Relaxed structures from a DFT study of XeF2 adsorbed on amorphous SiO2 with 4.1 OH per nm²

They can include metastable forms and reference structures, such as a clean host or a free molecule. Learned potentials proposed many of the starting structures, and made any amorphous part.

A slab (F2H12O60Si29Xe), relaxed in r2SCAN+rVV10 with the first 34 atoms held:
104
Lattice="12.0481 0 0 -0.1842 12.0409 0 0 0 32" pbc="T T F"
H 6.495 8.504 5
H 1.397 2.37 5.221
H 5.891 4.253 5.189
H 11.44 11.547 5.236
O 0.269 11.591 5.618
O 0.771 2.226 5.933
O 8.161 3.645 6.092
H 10.633 4.226 6.212
Si 6.606 3.958 6.436
Si 6.571 8.685 6.449
Si 0.771 0.764 6.654
O 7.192 10.182 6.744
H 2.94 4.14 6.884
Si 9.444 3.98 7.027
O 5.941 2.668 7.147
O 7.549 7.546 7.092
O 5.076 8.57 7.086
O 2.237 0.405 7.21
O 6.488 5.182 7.481
O 9.145 0.083 7.704
O 11.695 0.874 7.784
O 9.067 5.368 7.81
O 3.884 10.753 7.875
O 9.703 2.679 7.951
Si 7.654 6.183 7.968
Si 7.948 10.878 8
Si 3.326 0.06 8.346
Si 10.2 1.178 8.301
Si 4.285 9.267 8.312
O 8.806 9.659 8.647
O 2.967 8.441 8.835
O 6.863 11.426 9.101
O 5.329 9.28 9.562
O 2.308 11.819 9.685
Si 3.015 4.293 8.33
O 3.014 5.889 8.463
O 4.471 1.164 8.66
Si 5.367 2.513 8.669
O 4.382 3.744 8.991
O 1.803 3.591 9.152
O 7.322 6.417 9.537
Si 2.845 7.021 9.571
O 6.53 2.621 9.808
O 10.354 1.093 9.902
Si 9.196 9.469 10.214
O 1.394 6.791 10.264
O 10.684 9.995 10.488
O 11.729 3.27 10.56
O 4.124 7.029 10.585
Si 1.295 3.312 10.666
O 9 7.957 10.714
Si 7.11 11.489 10.705
O 9.045 3.179 10.775
Si 10.451 2.355 10.922
Si 4.961 8.401 10.91
O 7.973 0.859 11.03
Si 7.613 2.431 11.006
Si 7.657 7.077 10.97
Si 2.012 0.287 11.14
O 8.179 10.357 11.103
O 1.962 1.924 11.222
O 0.331 11.8 11.358
O 6.404 7.99 11.49
O 1.686 4.585 11.633
Si 1.153 6.133 11.731
O 5.869 11.328 11.73
O 3.971 9.261 11.848
Si 11.433 10.581 11.793
O 7.939 6.046 12.174
O 11.694 6.167 12.33
O 0.255 9.33 12.33
O 2.762 11.625 12.269
O 10.715 1.815 12.412
O 7.13 2.75 12.514
O 1.958 7.179 12.697
O 10.373 11.215 12.864
Si 3.372 10.28 12.955
Si 1.171 8.466 13.354
Si 5.955 11.285 13.383
Si 10.297 0.673 13.478
H 8.025 10.435 13.536
Si 8.229 6.452 13.736
O 8.745 0.944 13.819
Si 11.188 6.621 13.833
O 9.691 7.188 13.751
Si 7.383 1.858 13.873
F 5.724 4.886 13.857
O 2.292 9.493 13.881
O 7.135 10.273 13.87
O 4.574 10.681 13.937
O 6.221 0.739 13.954
H 7.071 8.353 14.162
Xe 3.799 4.873 14.288
O 7.11 7.408 14.375
O 0.141 7.783 14.403
O 8.381 5.107 14.642
F 1.802 4.858 14.701
O 11.224 0.747 14.799
O 11.145 5.336 14.833
H 9.292 4.955 14.944
H 7.541 3.712 15.05
H -0.046 4.923 15.012
O 7.321 2.767 15.182
H 10.995 1.376 15.485

A slab (F2H12O60Si29Xe), relaxed in r2SCAN+rVV10 with the first 34 atoms held:
104
Lattice="12.0481 0 0 -0.1842 12.0409 0 0 0 32" pbc="T T F"
H 6.495 8.504 5
H 1.397 2.37 5.221
H 5.891 4.253 5.189
H 11.44 11.547 5.236
O 0.269 11.591 5.618
O 0.771 2.226 5.933
O 8.161 3.645 6.092
H 10.633 4.226 6.212
Si 6.606 3.958 6.436
Si 6.571 8.685 6.449
Si 0.771 0.764 6.654
O 7.192 10.182 6.744
H 2.94 4.14 6.884
Si 9.444 3.98 7.027
O 5.941 2.668 7.147
O 7.549 7.546 7.092
O 5.076 8.57 7.086
O 2.237 0.405 7.21
O 6.488 5.182 7.481
O 9.145 0.083 7.704
O 11.695 0.874 7.784
O 9.067 5.368 7.81
O 3.884 10.753 7.875
O 9.703 2.679 7.951
Si 7.654 6.183 7.968
Si 7.948 10.878 8
Si 3.326 0.06 8.346
Si 10.2 1.178 8.301
Si 4.285 9.267 8.312
O 8.806 9.659 8.647
O 2.967 8.441 8.835
O 6.863 11.426 9.101
O 5.329 9.28 9.562
O 2.308 11.819 9.685
Si 3.023 4.295 8.327
O 3.01 5.89 8.465
O 4.468 1.166 8.66
Si 5.37 2.513 8.671
O 4.389 3.748 8.988
O 1.811 3.584 9.141
O 7.316 6.417 9.535
Si 2.848 7.021 9.574
O 6.528 2.611 9.815
O 10.352 1.096 9.902
Si 9.193 9.466 10.215
O 1.4 6.784 10.275
O 11.718 3.291 10.523
O 10.679 9.986 10.508
Si 1.283 3.31 10.645
O 4.127 7.031 10.583
O 8.997 7.952 10.71
Si 7.108 11.488 10.706
O 9.035 3.179 10.777
Si 10.448 2.369 10.907
Si 4.959 8.403 10.912
O 7.971 0.855 11.046
Si 7.606 2.427 11.02
Si 7.651 7.077 10.966
Si 2.001 0.274 11.138
O 8.175 10.354 11.101
O 1.921 1.913 11.216
O 0.331 11.768 11.37
O 6.403 7.994 11.49
O 1.685 4.566 11.635
Si 1.168 6.121 11.742
O 5.865 11.322 11.729
O 3.963 9.266 11.842
Si 11.417 10.567 11.822
O 7.937 6.044 12.167
O 2.753 11.632 12.279
O 10.752 1.843 12.394
O 11.715 6.12 12.364
O 0.216 9.307 12.38
O 7.132 2.749 12.531
O 1.961 7.167 12.713
O 10.359 11.233 12.878
Si 3.369 10.279 12.956
F 4.1 2.461 13.427
Si 1.168 8.447 13.377
Si 5.968 11.261 13.381
Si 10.345 0.71 13.48
H 8.027 10.382 13.53
Si 8.24 6.451 13.727
O 9.706 7.179 13.748
O 7.131 10.22 13.847
O 8.808 1.015 13.855
Si 7.402 1.861 13.894
Si 11.193 6.586 13.857
O 2.284 9.493 13.88
O 4.572 10.686 13.935
O 6.294 0.693 13.977
H 7.03 8.325 14.139
Xe 2.451 2.801 14.428
O 7.108 7.385 14.365
O 0.16 7.735 14.434
O 8.356 5.097 14.622
O 11.351 0.784 14.74
H 9.264 4.94 14.935
O 11.082 5.315 14.859
H 11.789 4.675 15.04
H 7.522 3.71 15.08
H 11.503 1.631 15.173
O 7.261 2.775 15.193
F 0.686 3.217 15.42

A slab (F2H12O60Si29Xe), relaxed in r2SCAN+rVV10 with the first 34 atoms held:
104
Lattice="12.0481 0 0 -0.1842 12.0409 0 0 0 32" pbc="T T F"
H 6.495 8.504 5
H 1.397 2.37 5.221
H 5.891 4.253 5.189
H 11.44 11.547 5.236
O 0.269 11.591 5.618
O 0.771 2.226 5.933
O 8.161 3.645 6.092
H 10.633 4.226 6.212
Si 6.606 3.958 6.436
Si 6.571 8.685 6.449
Si 0.771 0.764 6.654
O 7.192 10.182 6.744
H 2.94 4.14 6.884
Si 9.444 3.98 7.027
O 5.941 2.668 7.147
O 7.549 7.546 7.092
O 5.076 8.57 7.086
O 2.237 0.405 7.21
O 6.488 5.182 7.481
O 9.145 0.083 7.704
O 11.695 0.874 7.784
O 9.067 5.368 7.81
O 3.884 10.753 7.875
O 9.703 2.679 7.951
Si 7.654 6.183 7.968
Si 7.948 10.878 8
Si 3.326 0.06 8.346
Si 10.2 1.178 8.301
Si 4.285 9.267 8.312
O 8.806 9.659 8.647
O 2.967 8.441 8.835
O 6.863 11.426 9.101
O 5.329 9.28 9.562
O 2.308 11.819 9.685
Si 3.018 4.293 8.327
O 3.012 5.888 8.468
O 4.474 1.163 8.652
Si 5.369 2.513 8.676
O 4.381 3.743 8.994
O 1.795 3.59 9.132
O 7.313 6.418 9.536
Si 2.847 7.022 9.573
O 6.546 2.639 9.801
O 10.335 1.084 9.902
Si 9.193 9.464 10.214
O 1.397 6.797 10.27
O 11.686 3.299 10.499
O 10.686 9.96 10.498
Si 1.249 3.313 10.63
O 4.124 7.035 10.587
O 8.987 7.954 10.719
Si 7.102 11.486 10.705
O 9.029 3.177 10.765
Si 10.434 2.364 10.898
Si 4.954 8.409 10.915
Si 7.598 2.436 11.023
Si 7.643 7.077 10.968
Si 1.99 0.281 11.13
O 7.938 0.86 11.064
O 8.19 10.368 11.102
O 1.865 1.914 11.2
O 0.317 11.767 11.334
O 6.396 7.993 11.497
O 1.646 4.57 11.618
Si 1.155 6.129 11.73
O 5.864 11.282 11.723
O 3.958 9.27 11.849
Si 11.434 10.552 11.799
F 4.624 1.942 11.855
O 7.928 6.039 12.169
O 11.695 6.161 12.336
O 2.714 11.623 12.284
O 10.743 1.831 12.383
O 0.253 9.306 12.354
O 7.206 2.776 12.562
O 1.961 7.154 12.714
O 10.386 11.207 12.877
Si 3.358 10.288 12.958
Xe 3.951 3.069 13.389
Si 1.184 8.444 13.368
Si 5.959 11.263 13.37
Si 10.362 0.693 13.459
H 7.995 10.349 13.477
Si 8.236 6.431 13.731
Si 11.195 6.61 13.837
O 9.695 7.17 13.762
O 6.295 0.709 13.945
O 8.819 0.937 13.853
Si 7.452 1.835 13.893
O 2.293 9.485 13.892
O 7.117 10.224 13.858
O 4.558 10.715 13.934
H 7.001 8.286 14.151
O 7.101 7.351 14.384
O 0.15 7.762 14.421
O 8.37 5.071 14.615
O 11.368 0.943 14.703
F 3.178 4.204 14.837
O 11.136 5.319 14.832
H 9.277 4.903 14.921
H 7.565 3.67 15.104
H 11.933 4.832 15.056
O 7.316 2.73 15.208
H 11.329 0.359 15.462

A slab (F2H12O60Si29Xe), relaxed in r2SCAN+rVV10 with the first 34 atoms held:
104
Lattice="12.0481 0 0 -0.1842 12.0409 0 0 0 32" pbc="T T F"
H 6.495 8.504 5
H 1.397 2.37 5.221
H 5.891 4.253 5.189
H 11.44 11.547 5.236
O 0.269 11.591 5.618
O 0.771 2.226 5.933
O 8.161 3.645 6.092
H 10.633 4.226 6.212
Si 6.606 3.958 6.436
Si 6.571 8.685 6.449
Si 0.771 0.764 6.654
O 7.192 10.182 6.744
H 2.94 4.14 6.884
Si 9.444 3.98 7.027
O 5.941 2.668 7.147
O 7.549 7.546 7.092
O 5.076 8.57 7.086
O 2.237 0.405 7.21
O 6.488 5.182 7.481
O 9.145 0.083 7.704
O 11.695 0.874 7.784
O 9.067 5.368 7.81
O 3.884 10.753 7.875
O 9.703 2.679 7.951
Si 7.654 6.183 7.968
Si 7.948 10.878 8
Si 3.326 0.06 8.346
Si 10.2 1.178 8.301
Si 4.285 9.267 8.312
O 8.806 9.659 8.647
O 2.967 8.441 8.835
O 6.863 11.426 9.101
O 5.329 9.28 9.562
O 2.308 11.819 9.685
Si 3.022 4.293 8.327
O 3.011 5.889 8.462
O 4.47 1.165 8.659
Si 5.37 2.512 8.672
O 4.39 3.747 8.989
O 1.81 3.582 9.14
O 7.314 6.417 9.534
Si 2.847 7.02 9.571
O 6.529 2.609 9.815
O 10.349 1.095 9.901
Si 9.19 9.465 10.216
O 1.397 6.79 10.268
O 11.715 3.292 10.518
O 10.674 9.988 10.508
Si 1.281 3.311 10.645
O 4.127 7.029 10.58
O 8.995 7.951 10.712
Si 7.104 11.487 10.706
O 9.034 3.175 10.784
Si 10.449 2.368 10.906
Si 4.958 8.4 10.911
O 7.972 0.851 11.047
Si 7.605 2.423 11.022
Si 7.65 7.073 10.966
Si 2 0.278 11.138
O 8.168 10.349 11.104
O 1.915 1.914 11.216
O 0.327 11.773 11.362
O 6.401 7.988 11.493
O 1.679 4.572 11.626
Si 1.161 6.126 11.732
O 5.861 11.323 11.728
O 3.964 9.261 11.845
Si 11.416 10.573 11.818
O 7.936 6.033 12.161
O 11.706 6.139 12.347
O 2.745 11.621 12.275
O 10.76 1.836 12.39
O 0.216 9.315 12.378
O 7.128 2.74 12.533
O 1.957 7.167 12.707
O 10.359 11.24 12.878
Si 3.364 10.276 12.955
F 4.08 2.362 13.287
Si 1.165 8.446 13.371
H 7.993 10.318 13.425
Si 5.961 11.252 13.379
Si 10.332 0.723 13.474
Si 8.247 6.421 13.724
O 9.702 7.168 13.746
O 7.125 10.205 13.833
O 8.795 1.001 13.858
Si 7.389 1.852 13.896
Si 11.195 6.584 13.851
O 2.281 9.489 13.882
O 4.566 10.68 13.937
O 6.288 0.679 13.987
H 7.01 8.272 14.146
O 7.107 7.336 14.38
O 0.153 7.742 14.428
Xe 2.646 3.047 14.455
O 8.387 5.059 14.601
O 11.337 0.95 14.726
O 11.108 5.303 14.838
H 9.301 4.898 14.899
H 7.535 3.693 15.087
H 11.882 4.78 15.112
O 7.244 2.766 15.196
H 11.094 0.612 15.589
F 1.161 3.814 15.625

A slab (F2H12O60Si29Xe), relaxed in r2SCAN+rVV10 with the first 34 atoms held:
104
Lattice="12.0481 0 0 -0.1842 12.0409 0 0 0 32" pbc="T T F"
H 6.495 8.504 5
H 1.397 2.37 5.221
H 5.891 4.253 5.189
H 11.44 11.547 5.236
O 0.269 11.591 5.618
O 0.771 2.226 5.933
O 8.161 3.645 6.092
H 10.633 4.226 6.212
Si 6.606 3.958 6.436
Si 6.571 8.685 6.449
Si 0.771 0.764 6.654
O 7.192 10.182 6.744
H 2.94 4.14 6.884
Si 9.444 3.98 7.027
O 5.941 2.668 7.147
O 7.549 7.546 7.092
O 5.076 8.57 7.086
O 2.237 0.405 7.21
O 6.488 5.182 7.481
O 9.145 0.083 7.704
O 11.695 0.874 7.784
O 9.067 5.368 7.81
O 3.884 10.753 7.875
O 9.703 2.679 7.951
Si 7.654 6.183 7.968
Si 7.948 10.878 8
Si 3.326 0.06 8.346
Si 10.2 1.178 8.301
Si 4.285 9.267 8.312
O 8.806 9.659 8.647
O 2.967 8.441 8.835
O 6.863 11.426 9.101
O 5.329 9.28 9.562
O 2.308 11.819 9.685
Si 2.953 4.27 8.353
O 2.979 5.867 8.495
Si 5.349 2.515 8.647
O 4.481 1.149 8.66
O 4.323 3.703 9.002
O 1.723 3.583 9.191
O 7.357 6.432 9.542
Si 2.868 7.022 9.592
O 6.595 2.652 9.674
O 10.275 1.041 9.903
Si 9.258 9.499 10.197
O 1.454 6.788 10.349
O 10.807 9.885 10.387
O 4.169 7.038 10.572
Si 1.279 3.253 10.729
O 9.019 8.008 10.734
Si 7.145 11.515 10.711
O 11.716 3.071 10.788
O 9.041 3.136 10.909
Si 4.989 8.412 10.917
Si 10.377 2.197 11.037
Si 7.535 2.508 10.981
Si 7.686 7.113 10.969
Si 2.051 0.273 11.148
O 8.345 10.506 11.071
O 7.824 0.934 11.154
O 2.025 1.897 11.246
O 0.363 11.766 11.31
O 6.445 8.041 11.473
O 1.676 4.525 11.677
Si 11.657 10.383 11.656
O 5.918 11.24 11.736
Si 1.214 6.084 11.793
O 4.009 9.246 11.888
O 0.622 9.195 12.054
O 7.963 6.105 12.189
O 6.763 3.051 12.287
O 2.786 11.609 12.277
O 11.741 6.168 12.36
O 10.44 1.47 12.48
O 2.059 7.038 12.824
O 10.699 10.832 12.898
Si 3.435 10.291 12.978
Si 1.31 8.413 13.312
Si 5.998 11.421 13.375
Si 10.784 0.292 13.508
O 6.263 0.923 13.804
Si 6.667 2.484 13.808
Si 8.177 6.552 13.762
Si 11.251 6.623 13.87
O 9.72 7.064 13.857
O 2.363 9.484 13.909
O 4.625 10.788 13.937
O 7.216 10.547 13.989
H 7.288 8.64 14.09
H 8.046 10.993 14.2
O 0.05 0.748 14.325
O 7.179 7.696 14.275
O 0.132 7.913 14.304
F 9.555 0.15 14.52
O 8.164 2.658 14.461
H 8.255 4.422 14.477
O 5.543 3.271 14.659
O 7.864 5.284 14.707
H 5.753 4.197 14.828
H 0.455 0.14 14.947
O 11.392 5.396 14.918
H 0.21 5.032 15.111
Xe 8.403 2.349 16.527
F 8.714 2.069 18.486

A slab (F2H12O60Si29Xe), relaxed in r2SCAN+rVV10 with the first 34 atoms held:
104
Lattice="12.0481 0 0 -0.1842 12.0409 0 0 0 32" pbc="T T F"
H 6.495 8.504 5
H 1.397 2.37 5.221
H 5.891 4.253 5.189
H 11.44 11.547 5.236
O 0.269 11.591 5.618
O 0.771 2.226 5.933
O 8.161 3.645 6.092
H 10.633 4.226 6.212
Si 6.606 3.958 6.436
Si 6.571 8.685 6.449
Si 0.771 0.764 6.654
O 7.192 10.182 6.744
H 2.94 4.14 6.884
Si 9.444 3.98 7.027
O 5.941 2.668 7.147
O 7.549 7.546 7.092
O 5.076 8.57 7.086
O 2.237 0.405 7.21
O 6.488 5.182 7.481
O 9.145 0.083 7.704
O 11.695 0.874 7.784
O 9.067 5.368 7.81
O 3.884 10.753 7.875
O 9.703 2.679 7.951
Si 7.654 6.183 7.968
Si 7.948 10.878 8
Si 3.326 0.06 8.346
Si 10.2 1.178 8.301
Si 4.285 9.267 8.312
O 8.806 9.659 8.647
O 2.967 8.441 8.835
O 6.863 11.426 9.101
O 5.329 9.28 9.562
O 2.308 11.819 9.685
Si 3.014 4.303 8.304
O 3.024 5.901 8.426
O 4.457 1.169 8.647
Si 5.337 2.522 8.65
O 1.792 3.545 9.042
O 4.37 3.759 8.986
O 7.323 6.412 9.539
Si 2.92 7.006 9.57
O 6.492 2.613 9.773
O 10.302 1.138 9.919
Si 9.168 9.491 10.247
O 11.69 3.315 10.352
O 1.589 6.669 10.404
Si 1.253 3.226 10.532
O 4.236 7.019 10.53
O 8.948 3.255 10.668
O 9.005 7.961 10.694
Si 7.073 11.534 10.704
Si 10.384 2.5 10.827
O 10.609 10.009 10.757
Si 5.006 8.411 10.914
Si 7.542 2.494 10.989
Si 7.679 7.07 10.968
Si 1.941 0.239 11.119
O 7.897 0.915 11.104
O 1.877 1.856 11.123
O 8.101 10.363 11.089
O 0.244 11.824 11.393
O 6.441 7.997 11.506
O 1.747 4.347 11.585
O 5.8 11.356 11.688
Si 1.387 5.906 11.819
F 1.014 8.638 11.843
O 3.991 9.198 11.893
Si 11.116 10.92 12.001
O 7.984 6.046 12.17
O 2.728 11.595 12.221
O 11.912 6.047 12.345
O 10.649 2.229 12.393
O 6.992 2.936 12.443
O 9.909 11.762 12.687
Si 3.369 10.281 12.933
O 2.332 6.481 13.004
O 11.686 10.109 13.285
Si 5.921 11.391 13.339
Si 0.807 9.011 13.378
Si 10.129 1.151 13.471
Xe 4.197 5.819 13.537
H 8.049 10.724 13.472
Si 8.362 6.446 13.718
O 9.86 7.109 13.654
O 6.146 0.867 13.84
Si 11.36 6.569 13.783
O 7.185 10.495 13.843
Si 7.155 2.129 13.868
O 2.229 9.584 13.857
O 4.57 10.724 13.908
O 8.656 1.503 13.981
F 6.015 5.23 14.113
H 7.373 8.462 14.122
O 0.27 7.792 14.268
O 7.358 7.527 14.365
O 8.492 5.101 14.629
O 11.219 1.183 14.666
H -0.034 4.701 14.894
O 11.325 5.369 14.886
H 9.387 4.953 14.969
O 6.793 2.972 15.171
H 7.153 3.872 15.183
H 11.096 0.61 15.424
